Relaxed structures from a DFT study of P on C's site in B4C (Cm)

They can include metastable forms and reference structures, such as a clean host or a free molecule. Learned potentials proposed many of the starting structures, and made any amorphous part.

A periodic cell (B96C23P, charge +1), relaxed in r2SCAN:
120
Lattice="-4.8622 0 8.8409 -8.7521 -5.594 -0.0004 8.7521 -5.594 0.0004" pbc="T T T"
B -4.362 -8.398 0.004
B -0.001 -5.597 0.001
B -4.362 -2.794 0.004
B 0.9 -9.745 0.475
B -3.494 -6.96 0.533
B 0.869 -7.031 0.526
B 5.256 -6.951 0.528
B -3.491 -4.231 0.532
B 0.867 -4.161 0.527
B 5.258 -4.239 0.528
B 0.902 -1.447 0.473
B -1.984 -9.294 1.341
B -1.99 -7.493 1.348
B -6.336 -6.502 1.299
B 2.382 -6.498 1.35
B -6.335 -4.692 1.297
B 2.382 -4.696 1.348
B -1.989 -3.701 1.35
B -1.984 -1.901 1.338
B -0.545 -10.267 1.357
B -4.93 -7.488 1.42
B 3.811 -7.483 1.434
B -0.573 -6.502 1.436
B -0.573 -4.688 1.433
B -4.93 -3.702 1.422
B 3.811 -3.706 1.436
B -0.544 -0.924 1.357
B 0.993 -9.749 2.206
B 0.995 -1.444 2.205
B -3.43 -6.97 2.277
B 0.94 -7.02 2.275
B 5.326 -6.972 2.276
B -3.429 -4.222 2.276
B 0.939 -4.172 2.275
B 5.327 -4.219 2.275
B -8.618 -5.597 2.675
B -6.875 -5.596 2.726
B -2.554 -8.388 2.793
B 1.812 -5.595 2.795
B -2.555 -2.802 2.793
B -4.353 -8.391 2.903
B 0.018 -5.596 2.909
B -4.353 -2.802 2.903
C 1.063 -8.413 3.087
C -3.305 -5.596 3.102
C 5.414 -5.597 3.094
C 1.063 -2.779 3.088
B -0.281 -8.357 3.568
B -4.646 -5.596 3.584
B 4.066 -5.596 3.554
B -0.281 -2.833 3.568
C -1.618 -8.362 4.095
C -5.996 -5.595 4.069
C 2.746 -5.594 4.091
C -1.618 -2.827 4.094
P -9.369 -5.595 4.326
C -5.085 -8.391 4.391
B 1.93 -8.398 4.419
B -2.442 -5.596 4.426
C -0.704 -5.594 4.402
C -5.086 -2.798 4.391
B 1.931 -2.795 4.419
B 6.204 -5.597 4.455
B -5.948 -6.955 4.942
B 2.804 -6.96 4.943
B -5.945 -4.237 4.941
B 2.807 -4.232 4.943
B -1.636 -9.671 4.998
B -1.564 -7.012 4.955
B -1.567 -4.179 4.955
B -1.633 -1.519 4.996
B -4.447 -9.287 5.771
B -4.435 -7.49 5.76
B -0.054 -6.494 5.774
B -0.055 -4.699 5.772
B -4.435 -3.704 5.761
B -4.448 -1.907 5.768
B -3.037 -10.274 5.883
B -7.368 -7.505 5.883
B 1.366 -7.481 5.854
B -8.786 -6.556 5.883
B -3.01 -6.502 5.862
B -3.011 -4.689 5.86
B -8.787 -4.636 5.881
B -7.368 -3.685 5.885
B 1.367 -3.71 5.856
B -3.036 -0.917 5.885
B -1.507 -9.751 6.73
B -5.864 -6.968 6.697
B -1.489 -7.013 6.701
B 2.881 -6.971 6.688
B -5.863 -4.223 6.696
B -1.49 -4.177 6.701
B 2.882 -4.22 6.687
B -1.506 -1.44 6.728
B -4.992 -8.387 7.207
B -0.612 -5.594 7.222
B -4.992 -2.803 7.207
B -6.775 -8.401 7.334
B -11.162 -5.596 7.333
B -9.368 -5.594 7.254
B -2.412 -5.596 7.334
B -6.775 -2.791 7.334
C -1.354 -8.38 7.538
C -5.736 -5.596 7.523
C 3.022 -5.596 7.495
C -1.353 -2.811 7.537
B -2.696 -8.352 8.003
B -7.072 -5.596 8.016
B 1.682 -5.595 7.984
B -2.696 -2.839 8
C -4.039 -8.375 8.483
C -8.412 -5.594 8.523
C 0.347 -5.595 8.504
C -4.038 -2.815 8.483
C -7.499 -8.393 8.819
C -11.867 -5.595 8.786
C -3.133 -5.595 8.823
B 3.909 -5.597 8.79
C -7.499 -2.796 8.819

A periodic cell (B96C23P, charge -1), relaxed in r2SCAN:
120
Lattice="-4.8622 0 8.8409 -8.7521 -5.594 -0.0004 8.7521 -5.594 0.0004" pbc="T T T"
B -4.351 -8.398 0.01
B -0.006 -5.598 0.01
B -4.358 -2.783 0.012
B 0.914 -9.759 0.459
B -3.486 -6.961 0.544
B 0.864 -7.037 0.541
B 5.257 -6.942 0.538
B -3.482 -4.227 0.53
B 0.872 -4.163 0.523
B 5.272 -4.234 0.539
B 0.918 -1.465 0.452
B -0.511 -10.289 1.343
B -6.324 -6.522 1.284
B -6.323 -4.704 1.27
B -1.979 -1.899 1.338
B -0.526 -0.947 1.338
B -1.963 -9.297 1.363
B -4.921 -7.496 1.419
B -1.981 -7.495 1.367
B 3.812 -7.478 1.442
B -0.572 -6.503 1.448
B 2.368 -6.508 1.363
B -0.569 -4.688 1.437
B 2.379 -4.701 1.351
B -4.921 -3.703 1.415
B -1.983 -3.694 1.355
B 3.817 -3.71 1.437
B 1.032 -9.756 2.168
B 1.018 -1.472 2.176
B 0.917 -7.053 2.303
B -3.427 -6.973 2.287
B 5.33 -6.959 2.289
B -3.423 -4.213 2.276
B 0.935 -4.18 2.281
B 5.332 -4.215 2.287
B -8.587 -5.674 2.64
B -6.869 -5.607 2.701
B -2.54 -8.381 2.832
B 1.806 -5.607 2.793
B -2.549 -2.789 2.802
B -4.349 -8.392 2.906
B 0.015 -5.606 2.912
B -4.356 -2.798 2.901
C 0.999 -8.435 3.079
C -3.307 -5.588 3.104
C 5.424 -5.586 3.117
C 1.055 -2.791 3.085
B -4.647 -5.588 3.586
B 4.083 -5.586 3.587
B -0.281 -2.738 3.612
B -0.326 -8.896 3.67
C -5.998 -5.592 4.061
C 2.746 -5.589 4.091
C -1.623 -2.791 4.102
C -1.662 -8.329 4.156
P -9.311 -5.148 4.194
C -5.089 -8.388 4.397
B 1.885 -8.406 4.396
B -2.442 -5.574 4.434
C -0.708 -5.583 4.404
C -5.101 -2.8 4.385
B 1.926 -2.788 4.415
B -2.454 -11.141 4.458
B -1.561 -6.992 4.94
B 2.793 -6.966 4.931
B -5.956 -6.949 4.94
B -5.969 -4.229 4.939
B 2.791 -4.225 4.947
B -1.57 -4.149 4.953
B -1.58 -1.451 5.006
B -1.833 -9.561 5.116
B -4.474 -9.29 5.791
B -4.441 -7.483 5.763
B 1.36 -7.469 5.85
B -8.836 -6.509 5.792
B -0.06 -6.48 5.77
B -0.065 -4.684 5.769
B -4.447 -3.697 5.754
B -4.443 -1.903 5.752
B -3.085 -10.283 5.943
B -7.397 -7.468 5.866
B -3.008 -6.483 5.865
B -3.014 -4.67 5.862
B -8.827 -4.614 5.936
B -7.393 -3.666 5.911
B 1.348 -3.687 5.855
B -3.002 -0.94 5.861
B -5.877 -6.956 6.692
B -1.491 -6.997 6.7
B 2.882 -6.964 6.675
B -5.871 -4.213 6.693
B -1.494 -4.162 6.703
B 2.854 -4.205 6.691
B -1.518 -1.428 6.725
B -1.556 -9.747 6.779
B -5.01 -8.377 7.209
B -9.362 -5.597 7.239
B -0.617 -5.581 7.22
B -4.99 -2.795 7.196
B -6.793 -8.382 7.333
B -11.175 -5.614 7.341
B -2.415 -5.584 7.337
B -6.769 -2.775 7.334
C -5.741 -5.585 7.524
C 3.017 -5.59 7.487
C -1.33 -2.805 7.542
C -1.363 -8.351 7.565
B -2.707 -8.357 8.013
B -7.083 -5.596 8.003
B 1.682 -5.593 7.984
B -2.68 -2.8 7.975
C -4.053 -8.376 8.479
C -8.413 -5.599 8.53
C 0.348 -5.587 8.506
C -4.024 -2.829 8.459
C -7.493 -8.386 8.831
C -11.858 -5.627 8.773
C -3.134 -5.595 8.827
C -7.496 -2.788 8.821
B -4.835 -0.014 8.778

A periodic cell (B96C23P, charge -3), relaxed in r2SCAN:
120
Lattice="-4.8622 0 8.8409 -8.7521 -5.594 -0.0004 8.7521 -5.594 0.0004" pbc="T T T"
B -4.36 -8.397 0.002
B 0.902 -9.737 0.467
B 0.861 -7.008 0.511
B 5.257 -6.956 0.515
B -3.485 -6.945 0.528
B -3.49 -4.254 0.505
B 0.851 -4.159 0.515
B 5.259 -4.23 0.528
B 0.885 -1.436 0.495
B -1.992 -7.49 1.346
B -6.349 -6.501 1.308
B 2.367 -6.481 1.338
B -6.337 -4.69 1.273
B 2.367 -4.681 1.347
B -1.995 -3.699 1.344
B -1.991 -1.898 1.343
B -0.536 -10.253 1.373
B -1.986 -9.283 1.351
B -4.933 -7.491 1.412
B 3.801 -7.473 1.403
B -0.581 -6.498 1.433
B -0.584 -4.684 1.429
B -4.931 -3.695 1.391
B 3.807 -3.706 1.428
B -0.552 -0.905 1.39
B 1.018 -9.716 2.186
B 0.975 -1.421 2.233
B -3.44 -6.975 2.268
B 0.935 -7.02 2.277
B 5.309 -6.959 2.262
B -3.44 -4.212 2.255
B 0.916 -4.153 2.285
B 5.321 -4.225 2.272
B -8.631 -5.578 2.731
B -6.883 -5.571 2.717
B -2.548 -8.371 2.795
B 1.839 -5.585 2.788
B -2.57 -2.797 2.784
B -4.36 -8.402 2.888
B 0.024 -5.595 2.897
B -4.367 -2.786 2.873
C 1.031 -8.377 3.073
C -3.311 -5.587 3.091
C 5.43 -5.599 3.061
C 0.999 -2.765 3.118
B -4.647 -5.596 3.576
B -0.323 -2.604 3.73
B -0.24 -8.801 3.779
B 4.222 -5.592 3.854
C -1.669 -8.332 4.101
C -5.991 -5.587 4.067
C 2.774 -5.591 4.096
C -1.683 -2.83 4.098
C -5.106 -8.391 4.381
B 1.918 -8.389 4.393
B -2.442 -5.585 4.419
C -0.703 -5.595 4.389
B 6.299 -5.592 4.411
P -9.153 -4.991 4.409
C -5.088 -2.79 4.371
B 1.915 -2.799 4.415
B -5.964 -6.959 4.938
B -1.572 -7.011 4.917
B 2.795 -6.953 4.938
B -5.906 -4.212 4.939
B -1.57 -4.168 4.939
B 2.763 -4.244 4.944
B -1.934 -9.617 5.01
B -1.594 -1.457 4.981
B -4.493 -9.304 5.747
B -4.45 -7.489 5.745
B -4.434 -1.9 5.742
B -3.165 -10.355 5.812
B 1.37 -7.487 5.85
B -8.83 -6.616 5.822
B -3.012 -6.497 5.847
B -0.064 -6.5 5.757
B -0.067 -4.702 5.758
B -4.397 -3.68 5.754
B -3.051 -0.937 5.842
B -7.396 -7.531 5.887
B -2.998 -4.684 5.852
B -7.291 -3.686 5.935
B 1.355 -3.716 5.857
B -8.422 -4.903 6.178
B -10.122 -4.185 6.617
B -1.495 -7.018 6.68
B 2.89 -6.966 6.682
B -5.87 -6.945 6.684
B -5.763 -4.209 6.69
B -1.495 -4.185 6.692
B 2.855 -4.211 6.691
B -1.535 -1.46 6.71
B -4.995 -8.379 7.193
B -0.624 -5.599 7.206
B -4.948 -2.783 7.197
B -6.781 -8.391 7.334
B -11.221 -5.624 7.297
B -9.469 -5.642 7.321
B -2.425 -5.597 7.323
B -6.722 -2.779 7.338
C -1.327 -8.406 7.489
C -5.815 -5.57 7.487
C 3.017 -5.592 7.501
B -7.342 -5.472 7.512
C -1.346 -2.842 7.536
B -2.673 -8.414 7.946
B 1.676 -5.588 7.98
B -2.686 -2.748 7.976
C -4.014 -8.368 8.457
C -8.444 -5.623 8.545
C 0.341 -5.59 8.491
C -4.024 -2.793 8.491
C -7.497 -8.376 8.822
C -11.884 -5.603 8.772
B -4.961 -5.593 8.823
C -3.165 -5.582 8.805
B 3.897 -5.587 8.81
B -9.221 -2.797 8.819
C -7.481 -2.806 8.813

A periodic cell (B96C23P, charge -2, atomic moments summing to 0.6 μB), relaxed in r2SCAN:
120
Lattice="-4.8622 0 8.8409 -8.7521 -5.594 -0.0004 8.7521 -5.594 0.0004" pbc="T T T"
B -4.36 -8.393 0
B 0.897 -9.741 0.477
B 0.849 -7.018 0.514
B 5.254 -6.952 0.515
B -3.486 -6.944 0.532
B -3.492 -4.249 0.514
B 0.847 -4.17 0.511
B 5.257 -4.229 0.523
B 0.894 -1.439 0.49
B -1.996 -7.492 1.343
B -6.344 -6.501 1.307
B 2.354 -6.501 1.342
B -6.337 -4.69 1.284
B 2.365 -4.702 1.337
B -1.996 -3.695 1.345
B -1.989 -1.895 1.339
B -0.54 -10.263 1.379
B -1.987 -9.285 1.351
B -4.934 -7.489 1.411
B 3.8 -7.476 1.409
B -0.593 -6.503 1.43
B -0.59 -4.687 1.427
B -4.93 -3.693 1.4
B 3.801 -3.707 1.422
B -0.548 -0.915 1.385
B 1.009 -9.735 2.198
B 0.986 -1.434 2.221
B -3.441 -6.97 2.268
B 0.907 -7.044 2.287
B 5.314 -6.959 2.262
B -3.435 -4.208 2.262
B 0.926 -4.177 2.267
B 5.318 -4.216 2.265
B -8.625 -5.597 2.727
B -6.88 -5.582 2.724
B -2.561 -8.369 2.788
B 1.806 -5.604 2.783
B -2.562 -2.786 2.787
B -4.364 -8.395 2.887
B 0.01 -5.604 2.894
B -4.362 -2.786 2.88
C 0.999 -8.414 3.103
C -3.309 -5.584 3.092
C 5.42 -5.588 3.068
C 1.047 -2.788 3.089
B -4.644 -5.594 3.58
B 4.117 -5.608 3.644
B -0.29 -2.734 3.607
B -0.306 -8.807 3.769
C -1.69 -8.32 4.096
C -5.989 -5.588 4.071
C 2.749 -5.593 4.083
C -1.632 -2.784 4.091
C -5.093 -8.393 4.385
B 1.915 -8.395 4.404
B -2.438 -5.572 4.417
C -0.703 -5.588 4.388
B 6.239 -5.562 4.438
P -9.227 -5.181 4.43
C -5.089 -2.784 4.37
B 1.925 -2.802 4.415
B -5.96 -6.958 4.938
B -1.571 -6.999 4.918
B 2.802 -6.956 4.933
B -5.904 -4.212 4.942
B 2.797 -4.239 4.942
B -1.556 -4.15 4.941
B -1.888 -9.607 4.983
B -1.577 -1.427 4.983
B -4.445 -7.483 5.75
B -4.426 -1.883 5.739
B -4.468 -9.29 5.775
B -3.011 -6.484 5.846
B -0.061 -6.496 5.757
B -2.993 -4.668 5.846
B -0.058 -4.699 5.76
B -4.391 -3.668 5.75
B -3.036 -0.908 5.843
B -3.106 -10.312 5.886
B -7.391 -7.532 5.883
B 1.375 -7.478 5.851
B -8.816 -6.601 5.866
B -7.284 -3.672 5.932
B 1.368 -3.72 5.855
B -8.415 -4.87 6.184
B -10.157 -4.174 6.646
B -1.494 -7.01 6.68
B 2.897 -6.957 6.681
B -5.873 -6.942 6.685
B -5.758 -4.203 6.688
B -1.488 -4.172 6.692
B 2.869 -4.21 6.694
B -1.524 -1.432 6.729
B -4.999 -8.372 7.202
B -0.622 -5.594 7.206
B -4.942 -2.776 7.192
B -6.781 -8.388 7.332
B -11.203 -5.602 7.317
B -9.447 -5.635 7.337
B -2.424 -5.593 7.321
B -6.718 -2.771 7.337
C -1.337 -8.39 7.5
C -5.82 -5.566 7.486
C 3.022 -5.587 7.503
B -7.345 -5.453 7.53
C -1.347 -2.822 7.532
B -2.682 -8.402 7.963
B 1.678 -5.588 7.978
B -2.684 -2.787 7.995
C -4.025 -8.374 8.469
C 0.342 -5.589 8.49
C -4.023 -2.8 8.491
C -8.441 -5.618 8.562
C -7.498 -8.378 8.82
C -11.88 -5.6 8.781
B -4.967 -5.597 8.82
C -3.169 -5.591 8.804
B 3.899 -5.591 8.811
B -9.222 -2.793 8.823
C -7.482 -2.799 8.813

A periodic cell (B96C23P, atomic moments summing to 0.6 μB), relaxed in r2SCAN:
120
Lattice="-4.8622 0 8.8409 -8.7521 -5.594 -0.0004 8.7521 -5.594 0.0004" pbc="T T T"
B -4.359 -8.396 0.007
B -0.004 -5.596 0.007
B -4.36 -2.784 0.008
B 0.909 -9.747 0.466
B -3.491 -6.959 0.541
B 0.866 -7.031 0.537
B 5.256 -6.942 0.534
B -3.486 -4.224 0.532
B 0.869 -4.16 0.523
B 5.263 -4.234 0.534
B 0.91 -1.451 0.463
B -0.528 -10.268 1.347
B -6.333 -6.511 1.295
B -6.328 -4.695 1.281
B 2.38 -4.695 1.346
B -1.982 -1.894 1.34
B -1.974 -9.29 1.35
B -4.927 -7.49 1.422
B -1.984 -7.49 1.359
B 3.81 -7.477 1.437
B -0.572 -6.5 1.445
B 2.373 -6.5 1.357
B -0.571 -4.686 1.435
B -4.926 -3.699 1.417
B -1.986 -3.693 1.353
B 3.813 -3.705 1.437
B -0.535 -0.929 1.351
B 1.021 -9.745 2.184
B 1.002 -1.452 2.19
B -3.427 -6.969 2.284
B 0.929 -7.034 2.292
B 5.326 -6.962 2.283
B -3.426 -4.214 2.277
B 0.937 -4.174 2.275
B 5.329 -4.213 2.281
B -8.606 -5.613 2.659
B -6.874 -5.596 2.715
B -2.544 -8.385 2.814
B 1.808 -5.598 2.793
B -2.552 -2.79 2.798
B -4.35 -8.389 2.906
B 0.017 -5.602 2.911
B -4.356 -2.797 2.902
C 1.033 -8.416 3.077
C -3.307 -5.588 3.103
C 5.415 -5.587 3.106
C 1.061 -2.781 3.084
B -0.295 -8.733 3.639
B -4.647 -5.588 3.585
B 4.069 -5.587 3.566
B -0.28 -2.794 3.578
C -1.641 -8.353 4.131
C -5.998 -5.59 4.065
C 2.744 -5.588 4.093
C -1.616 -2.799 4.099
P -9.352 -5.416 4.292
C -5.089 -8.388 4.394
B 1.907 -8.399 4.404
B -2.442 -5.584 4.429
C -0.707 -5.59 4.401
C -5.094 -2.797 4.388
B 1.925 -2.787 4.417
B 6.231 -5.57 4.463
B -1.56 -7.006 4.943
B 2.797 -6.96 4.937
B -5.952 -6.948 4.94
B -5.959 -4.23 4.94
B 2.795 -4.225 4.946
B -1.568 -4.16 4.953
B -1.607 -1.472 4.998
B -1.746 -9.619 5.062
B -4.465 -9.285 5.784
B -4.439 -7.483 5.761
B -8.81 -6.522 5.84
B -0.058 -6.485 5.769
B -0.061 -4.689 5.769
B -4.444 -3.7 5.759
B -4.447 -1.906 5.762
B -3.07 -10.279 5.923
B -7.384 -7.481 5.873
B 1.362 -7.47 5.851
B -3.009 -6.49 5.862
B -3.014 -4.676 5.86
B -8.812 -4.613 5.923
B -7.383 -3.669 5.895
B 1.354 -3.693 5.856
B -3.026 -0.924 5.877
B -5.872 -6.957 6.694
B -1.49 -7.001 6.699
B 2.88 -6.965 6.682
B -5.871 -4.216 6.694
B -1.493 -4.165 6.7
B 2.864 -4.208 6.691
B -1.512 -1.428 6.725
B -1.537 -9.745 6.76
B -5.004 -8.377 7.209
B -0.615 -5.584 7.219
B -4.994 -2.798 7.203
B -6.787 -8.385 7.334
B -11.172 -5.606 7.341
B -9.37 -5.59 7.256
B -2.414 -5.585 7.334
B -6.775 -2.78 7.333
C -5.741 -5.587 7.524
C 3.018 -5.59 7.491
C -1.344 -2.802 7.537
C -1.361 -8.361 7.553
B -2.705 -8.344 8.009
B -7.078 -5.593 8.016
B 1.68 -5.591 7.984
B -2.69 -2.817 7.989
C -4.048 -8.371 8.481
C -8.414 -5.594 8.531
C 0.345 -5.587 8.504
C -4.034 -2.817 8.472
C -7.498 -8.387 8.825
C -11.862 -5.61 8.78
C -3.134 -5.592 8.823
B 3.911 -5.598 8.785
C -7.497 -2.786 8.821

A periodic cell (B96C23P, charge +1), relaxed in r2SCAN:
120
Lattice="-4.8622 0 8.8409 -8.7521 -5.594 -0.0004 8.7521 -5.594 0.0004" pbc="T T T"
B -4.383 -8.378 0.004
B 0.004 -5.594 0.001
B -4.384 -2.814 0.006
B 0.837 -9.742 0.498
B -3.488 -6.958 0.508
B 0.874 -7.028 0.528
B 5.222 -6.963 0.539
B -3.483 -4.23 0.507
B 0.872 -4.16 0.529
B 5.226 -4.226 0.537
B 0.838 -1.444 0.498
B -2.016 -9.282 1.341
B -1.989 -7.49 1.33
B -6.427 -6.492 1.306
B -6.427 -4.7 1.305
B -1.987 -3.699 1.331
B -2.016 -1.907 1.34
B -0.615 -10.271 1.403
B -0.569 -6.5 1.433
B 2.378 -6.5 1.358
B -0.569 -4.686 1.432
B 2.379 -4.692 1.355
B -0.615 -0.915 1.405
B 3.794 -7.502 1.458
B -4.958 -7.435 1.45
B -4.955 -3.755 1.456
B 3.794 -3.687 1.457
B 0.883 -9.741 2.238
B 0.884 -1.446 2.238
B -3.404 -6.961 2.269
B 0.938 -7.014 2.277
B 5.314 -6.97 2.281
B -3.396 -4.224 2.268
B 0.938 -4.175 2.277
B 5.315 -4.216 2.28
B -7.101 -5.594 2.659
B -2.559 -8.391 2.806
B 1.819 -5.593 2.799
B -2.557 -2.792 2.808
B -4.345 -8.404 2.929
B -8.809 -5.594 2.865
B 0.028 -5.594 2.92
B -4.344 -2.783 2.932
B -4.434 -5.58 3.007
C 1.071 -8.393 3.098
C -3.048 -5.592 3.079
C 5.446 -5.593 3.099
C 1.071 -2.796 3.096
B -0.27 -8.381 3.579
B 4.104 -5.593 3.579
B -0.27 -2.806 3.58
P -5.934 -5.59 4.007
C -1.606 -8.385 4.089
C 2.769 -5.593 4.088
C -1.605 -2.799 4.09
C -5.056 -8.437 4.418
B 1.933 -8.352 4.424
C -9.466 -5.592 4.384
B -2.367 -5.595 4.45
C -0.658 -5.592 4.433
B 6.316 -5.594 4.422
B 1.933 -2.836 4.422
C -5.055 -2.747 4.421
B -1.56 -9.749 4.946
B -1.556 -1.436 4.946
B -5.887 -7.106 5.002
B -1.532 -7.034 4.968
B 2.818 -6.934 4.956
B 2.821 -4.252 4.954
B -1.537 -4.152 4.969
B -5.886 -4.079 5.005
B -4.419 -9.316 5.787
B -4.393 -7.523 5.794
B -8.797 -6.495 5.763
B -0.035 -6.491 5.795
B -8.797 -4.692 5.761
B -0.036 -4.697 5.793
B -4.392 -3.666 5.798
B -4.418 -1.872 5.786
B -2.997 -10.284 5.856
B -7.375 -7.5 5.86
B 1.376 -7.468 5.865
B -2.991 -6.503 5.861
B -2.991 -4.684 5.861
B -7.375 -3.684 5.863
B 1.376 -3.717 5.865
B -2.996 -0.9 5.858
B -1.484 -9.765 6.695
B -5.855 -6.986 6.717
B -1.478 -7.018 6.711
B 2.884 -6.958 6.703
B -5.853 -4.199 6.718
B -1.481 -4.17 6.713
B 2.885 -4.227 6.7
B -1.482 -1.421 6.694
B -4.986 -8.404 7.226
B -9.361 -5.592 7.21
B -0.61 -5.594 7.232
B -4.986 -2.781 7.228
B -6.787 -8.402 7.333
B -11.164 -5.594 7.314
B -2.402 -5.595 7.336
B -6.787 -2.785 7.334
C -1.359 -8.399 7.53
C -5.722 -5.593 7.511
C 2.984 -5.593 7.519
C -1.359 -2.788 7.529
B -2.706 -8.385 7.992
B -7.066 -5.594 7.989
B 1.647 -5.596 8.008
B -2.705 -2.8 7.993
C -4.042 -8.384 8.503
C -8.406 -5.593 8.496
C 0.316 -5.595 8.537
C -4.042 -2.801 8.505
C -7.517 -8.398 8.815
C -11.916 -5.593 8.786
C -3.125 -5.593 8.823
B 3.856 -5.594 8.822
C -7.518 -2.786 8.816

A periodic cell (B96C23P, charge -1), relaxed in r2SCAN:
120
Lattice="-4.8622 0 8.8409 -8.7521 -5.594 -0.0004 8.7521 -5.594 0.0004" pbc="T T T"
B 4.364 -2.815 0.004
B -4.416 -2.872 0.066
B 0.82 -9.763 0.489
B -3.512 -6.979 0.522
B 0.872 -7.044 0.529
B -3.39 -4.271 0.474
B 5.23 -4.261 0.528
B 0.902 -4.182 0.523
B 0.835 -1.451 0.503
B 5.207 -7.007 0.566
B -6.426 -4.747 1.25
B -2.014 -9.311 1.326
B -2.007 -7.514 1.332
B -6.422 -6.531 1.318
B 2.398 -4.73 1.349
B -1.894 -3.653 1.271
B -2.022 -1.875 1.35
B -0.606 -10.28 1.405
B -4.961 -7.492 1.439
B -0.575 -6.512 1.428
B 2.391 -6.54 1.361
B -0.529 -4.688 1.415
B -4.951 -3.917 1.44
B 3.804 -3.722 1.44
B -0.629 -0.907 1.402
B 3.8 -7.561 1.48
B -3.014 -4.432 2.147
B 0.914 -9.756 2.228
B 0.883 -1.446 2.239
B -3.432 -6.975 2.282
B 0.934 -7.026 2.277
B 5.319 -4.252 2.27
B 0.962 -4.189 2.268
B -3.475 -1.469 2.315
B -7.068 -5.611 2.661
B -2.557 -8.411 2.778
B 1.819 -5.611 2.798
B -2.476 -2.855 2.763
B -4.343 -8.406 2.903
B -8.789 -5.607 2.867
B 0.022 -5.601 2.91
C -3.152 -5.628 3.02
B -4.462 -4.661 2.964
C 1.073 -8.404 3.104
C 5.438 -5.641 3.101
B -4.343 -2.939 3.091
C 1.089 -2.808 3.077
B -0.273 -8.401 3.574
B 4.091 -5.64 3.555
B -0.243 -2.807 3.578
P -5.809 -5.47 3.936
C -1.611 -8.398 4.08
C 2.764 -5.593 4.093
C -1.572 -2.816 4.092
C -5.043 -8.439 4.398
C -9.47 -5.598 4.381
B -2.459 -5.606 4.404
C -0.7 -5.601 4.412
B 1.959 -2.808 4.4
B -2.446 -0.02 4.42
B 1.924 -8.338 4.452
C -5.095 -2.698 4.508
B -1.572 -9.76 4.944
B -5.817 -7.05 4.932
B -1.554 -7.031 4.949
B 2.822 -4.241 4.942
B -1.558 -1.452 4.938
B 2.784 -6.911 5.002
B -1.565 -4.176 4.952
B -5.96 -4.074 5.068
B -8.795 -6.488 5.743
B -4.422 -9.324 5.778
B -7.347 -7.463 5.817
B -4.382 -7.534 5.78
B -0.06 -6.488 5.791
B -8.814 -4.689 5.767
B -3.027 -4.687 5.848
B -0.055 -4.697 5.782
B -4.445 -3.656 5.826
B 1.374 -3.695 5.842
B -4.452 -1.854 5.829
B -3.005 -10.299 5.853
B 1.346 -7.449 5.885
B -2.998 -6.514 5.853
B -7.409 -3.664 5.901
B -3.004 -0.913 5.863
B -1.498 -9.777 6.699
B -5.836 -6.97 6.68
B -1.485 -7.033 6.708
B 2.846 -6.94 6.74
B -1.502 -4.185 6.699
B 2.876 -4.218 6.69
B -1.478 -1.436 6.684
B -5.891 -4.181 6.751
B -4.989 -8.401 7.209
B -9.364 -5.607 7.201
B -0.624 -5.607 7.23
B -6.787 -8.39 7.308
B -11.168 -5.609 7.31
B -2.41 -5.611 7.325
B -5.014 -2.774 7.256
B -6.825 -2.758 7.355
C -1.366 -8.416 7.546
C -5.708 -5.595 7.511
C 2.951 -5.562 7.534
C -1.367 -2.806 7.52
B -2.707 -8.402 8.018
B -7.059 -5.621 7.963
B -2.711 -2.804 7.992
B 1.632 -5.639 8.073
C -4.054 -8.397 8.496
C -8.392 -5.641 8.46
C 0.284 -5.64 8.544
C -4.044 -2.813 8.512
C -7.518 -8.412 8.802
C -11.937 -5.613 8.769
B -4.846 -5.607 8.837
C -3.115 -5.618 8.82
B 3.841 -5.599 8.824
C -7.542 -2.799 8.791
